Relaxed structures: Fm-3m Pt(111) on R-3m RbLaO2(10-14)

17 cells of Pt(111) on 4 of RbLaO2(10-14), with [2-31] along [1-210]; the film is strained by +2.6% and −0.9% in the plane and −1.0% along its normal. The learned potential PET-MAD placed the film on the substrate, for up to three pairs of terminations. DFT then relaxed up to 6 Å on each side of the interface, with the rest of the substrate held and the rest of the film rigid, and the same atoms of each slab alone.

The interface (La28O56Pt102Rb28), relaxed in r2SCAN+rVV10:
214
Lattice="7.4447 0 0 0 15.5688 0 0 0 44.8" pbc="T T F"
Rb 0.004 4.903 7.104
Rb 3.726 4.903 7.104
Rb 0.004 12.687 7.104
Rb 3.726 12.687 7.104
O 1.86 7.276 7.306
O 5.582 7.276 7.306
O 1.86 15.06 7.306
O 5.582 15.06 7.306
La 3.721 0.943 7.421
La 7.443 0.943 7.421
La 3.721 8.727 7.421
La 7.443 8.727 7.421
O 1.861 2.611 7.604
O 5.583 2.611 7.604
O 1.861 10.395 7.604
O 5.583 10.395 7.604
O 0.003 1.218 9.746
O 3.725 1.218 9.746
O 0.003 9.002 9.746
O 3.725 9.002 9.746
La 1.858 2.841 9.972
La 5.581 2.841 9.972
Rb 1.865 6.656 10.04
Rb 5.587 6.656 10.04
La 1.858 10.625 9.972
La 5.581 10.625 9.972
Rb 1.865 14.44 10.04
Rb 5.587 14.44 10.04
O 0 4.396 10.251
O 3.722 4.396 10.251
O 0 12.181 10.251
O 3.722 12.181 10.251
O 1.861 2.97 12.463
O 5.583 2.97 12.463
O 1.861 10.754 12.463
O 5.583 10.754 12.463
Rb 0 0.664 12.701
Rb 3.722 0.664 12.701
La 0 4.557 12.701
La 3.722 4.557 12.701
Rb 0 8.449 12.701
Rb 3.722 8.449 12.701
La 0 12.341 12.701
La 3.722 12.341 12.701
O 1.861 6.144 12.939
O 5.583 6.144 12.939
O 1.861 13.928 12.939
O 5.583 13.928 12.939
O 0 4.75 15.151
O 3.722 4.75 15.151
O 0 12.534 15.151
O 3.722 12.534 15.151
Rb 1.861 2.445 15.389
Rb 5.583 2.445 15.389
La 1.861 6.337 15.389
La 5.583 6.337 15.389
Rb 1.861 10.229 15.389
Rb 5.583 10.229 15.389
La 1.861 14.121 15.389
La 5.583 14.121 15.389
O 0 0.139 15.627
O 3.722 0.139 15.627
O 0 7.923 15.627
O 3.722 7.923 15.627
O 1.861 6.53 17.839
O 5.583 6.53 17.839
O 1.861 14.314 17.839
O 5.583 14.314 17.839
La 0 0.332 18.077
La 3.722 0.332 18.077
Rb 0 4.224 18.077
Rb 3.722 4.224 18.077
La 0 8.117 18.077
La 3.722 8.117 18.077
Rb 0 12.009 18.077
Rb 3.722 12.009 18.077
O 1.861 1.919 18.315
O 5.583 1.919 18.315
O 1.861 9.703 18.315
O 5.583 9.703 18.315
O 3.757 0.515 20.51
O 7.434 0.514 20.512
O 0.017 8.307 20.535
O 3.687 8.306 20.537
La 5.602 2.104 20.747
La 1.878 2.093 20.777
Rb 1.867 6.014 20.803
Rb 5.6 5.969 20.776
La 1.846 9.898 20.772
La 5.57 9.889 20.795
Rb 1.851 13.756 20.75
Rb 5.579 13.816 20.829
O 0.051 3.705 21.103
O 3.719 3.721 21.1
O 3.727 11.511 21.116
O 7.402 11.499 21.109
O 5.609 2.202 23.112
O 1.911 2.25 23.112
O 5.55 10.129 23.132
O 1.832 10.063 23.159
O 5.658 5.276 23.436
O 1.804 13.082 23.409
La 3.82 3.731 23.503
La 7.42 3.727 23.52
Rb 7.41 7.726 23.545
La 0.023 11.589 23.526
La 3.637 11.593 23.522
Rb 0.052 15.509 23.488
Rb 3.67 15.524 23.486
Rb 3.761 7.74 23.55
O 5.535 13.323 24.166
O 1.915 5.14 24.263
Pt 5.492 13.76 26.141
Pt 1.972 4.795 26.265
Pt 2.448 1.955 26.45
Pt 5.085 1.04 26.478
Pt 7.231 2.844 26.526
Pt 4.628 3.778 26.527
Pt 6.771 5.615 26.485
Pt 1.565 7.502 26.55
Pt 3.748 9.287 26.541
Pt 1.114 10.187 26.48
Pt 5.904 11.051 26.497
Pt 0.712 12.961 26.481
Pt 2.857 14.759 26.531
Pt 0.263 0.145 26.574
Pt 4.2 6.531 26.563
Pt 6.359 8.364 26.567
Pt 3.275 12.012 26.562
Pt 1.414 3.208 28.678
Pt 3.531 4.992 28.719
Pt 0.929 5.913 28.71
Pt 0.074 11.414 28.738
Pt 4.902 12.352 28.722
Pt 7.053 14.148 28.685
Pt 4.493 15.048 28.658
Pt 1.847 0.449 28.784
Pt 6.649 1.361 28.793
Pt 4.021 2.229 28.753
Pt 6.187 4.098 28.782
Pt 5.763 6.833 28.807
Pt 3.145 7.762 28.8
Pt 0.515 8.675 28.802
Pt 5.326 9.604 28.818
Pt 2.695 10.514 28.799
Pt 2.235 13.266 28.798
Pt 6.478 12.654 30.95
Pt 6.033 15.38 30.945
Pt 3.426 0.722 30.97
Pt 0.797 1.667 30.98
Pt 5.596 2.563 30.982
Pt 2.966 3.474 30.952
Pt 0.347 4.389 30.954
Pt 5.138 5.305 30.989
Pt 2.516 6.214 30.959
Pt 7.352 7.132 30.992
Pt 4.724 8.063 30.997
Pt 2.104 8.982 30.992
Pt 6.923 9.904 30.988
Pt 4.289 10.835 31
Pt 1.65 11.739 30.986
Pt 3.855 13.573 30.953
Pt 1.201 14.49 30.986
Pt 0.177 0.127 33.185
Pt 4.995 1.043 33.185
Pt 2.367 1.959 33.185
Pt 7.184 2.874 33.185
Pt 4.557 3.79 33.185
Pt 1.929 4.706 33.185
Pt 6.746 5.622 33.185
Pt 4.119 6.538 33.185
Pt 1.491 7.453 33.185
Pt 6.308 8.369 33.185
Pt 3.681 9.285 33.185
Pt 1.053 10.201 33.185
Pt 5.87 11.117 33.185
Pt 3.243 12.032 33.185
Pt 0.615 12.948 33.185
Pt 5.432 13.864 33.185
Pt 2.805 14.78 33.185
Pt 1.775 0.444 35.408
Pt 6.592 1.36 35.408
Pt 3.965 2.276 35.408
Pt 1.337 3.192 35.408
Pt 6.154 4.108 35.408
Pt 3.527 5.023 35.408
Pt 0.899 5.939 35.408
Pt 5.716 6.855 35.408
Pt 3.089 7.771 35.408
Pt 0.461 8.687 35.408
Pt 5.278 9.602 35.408
Pt 2.651 10.518 35.408
Pt 0.023 11.434 35.408
Pt 4.841 12.35 35.408
Pt 2.213 13.266 35.408
Pt 7.03 14.182 35.408
Pt 4.403 15.097 35.408
Pt 3.373 0.763 37.672
Pt 0.746 1.679 37.672
Pt 5.563 2.595 37.672
Pt 2.935 3.51 37.672
Pt 0.307 4.426 37.672
Pt 5.125 5.342 37.672
Pt 2.497 6.258 37.672
Pt 7.314 7.174 37.672
Pt 4.687 8.089 37.672
Pt 2.059 9.005 37.672
Pt 6.876 9.921 37.672
Pt 4.249 10.837 37.672
Pt 1.621 11.753 37.672
Pt 6.438 12.669 37.672
Pt 3.811 13.584 37.672
Pt 1.183 14.5 37.672
Pt 6.001 15.416 37.672

The strained slab of Fm-3m Pt(111) alone (Pt102), relaxed in r2SCAN+rVV10:
102
Lattice="7.4447 0 0 0 15.5688 0 0 0 25.6" pbc="T T F"
Pt 0.254 0.11 7.245
Pt 5.072 1.026 7.245
Pt 2.444 1.941 7.244
Pt 7.261 2.857 7.244
Pt 4.634 3.773 7.245
Pt 2.006 4.689 7.244
Pt 6.823 5.604 7.244
Pt 4.196 6.52 7.245
Pt 1.568 7.436 7.244
Pt 6.386 8.352 7.244
Pt 3.758 9.268 7.245
Pt 1.13 10.183 7.244
Pt 5.947 11.1 7.244
Pt 3.32 12.015 7.245
Pt 0.692 12.931 7.245
Pt 5.509 13.847 7.245
Pt 2.882 14.763 7.245
Pt 1.833 0.436 9.497
Pt 6.65 1.352 9.497
Pt 4.023 2.268 9.496
Pt 1.395 3.183 9.497
Pt 6.212 4.099 9.497
Pt 3.585 5.015 9.497
Pt 0.957 5.931 9.497
Pt 5.775 6.847 9.496
Pt 3.147 7.763 9.496
Pt 0.519 8.678 9.497
Pt 5.336 9.594 9.497
Pt 2.709 10.51 9.496
Pt 0.081 11.426 9.496
Pt 4.899 12.341 9.497
Pt 2.271 13.257 9.497
Pt 7.088 14.173 9.497
Pt 4.461 15.089 9.497
Pt 3.419 0.753 11.705
Pt 0.792 1.669 11.705
Pt 5.609 2.585 11.705
Pt 2.981 3.501 11.705
Pt 0.354 4.416 11.705
Pt 5.171 5.332 11.705
Pt 2.543 6.248 11.705
Pt 7.36 7.164 11.705
Pt 4.733 8.08 11.705
Pt 2.106 8.995 11.705
Pt 6.923 9.911 11.705
Pt 4.295 10.827 11.705
Pt 1.667 11.743 11.705
Pt 6.485 12.659 11.705
Pt 3.857 13.575 11.705
Pt 1.23 14.49 11.705
Pt 6.047 15.406 11.705
Pt 0.186 0.151 13.912
Pt 5.003 1.067 13.912
Pt 2.376 1.983 13.912
Pt 7.193 2.898 13.912
Pt 4.565 3.814 13.912
Pt 1.938 4.73 13.912
Pt 6.755 5.646 13.912
Pt 4.128 6.562 13.912
Pt 1.5 7.477 13.912
Pt 6.317 8.393 13.912
Pt 3.689 9.309 13.912
Pt 1.062 10.225 13.912
Pt 5.879 11.141 13.912
Pt 3.252 12.056 13.912
Pt 0.624 12.972 13.912
Pt 5.441 13.888 13.912
Pt 2.814 14.804 13.912
Pt 1.784 0.468 16.135
Pt 6.601 1.384 16.135
Pt 3.974 2.3 16.135
Pt 1.346 3.216 16.135
Pt 6.163 4.132 16.135
Pt 3.536 5.047 16.135
Pt 0.908 5.963 16.135
Pt 5.725 6.879 16.135
Pt 3.098 7.795 16.135
Pt 0.47 8.711 16.135
Pt 5.287 9.627 16.135
Pt 2.66 10.542 16.135
Pt 0.032 11.458 16.135
Pt 4.849 12.374 16.135
Pt 2.222 13.29 16.135
Pt 7.039 14.206 16.135
Pt 4.412 15.121 16.135
Pt 3.382 0.787 18.399
Pt 0.754 1.703 18.399
Pt 5.571 2.619 18.399
Pt 2.944 3.534 18.399
Pt 0.316 4.45 18.399
Pt 5.133 5.366 18.399
Pt 2.506 6.282 18.399
Pt 7.323 7.198 18.399
Pt 4.696 8.114 18.399
Pt 2.068 9.029 18.399
Pt 6.885 9.945 18.399
Pt 4.258 10.861 18.399
Pt 1.63 11.777 18.399
Pt 6.447 12.693 18.399
Pt 3.82 13.608 18.399
Pt 1.192 14.524 18.399
Pt 6.009 15.44 18.399
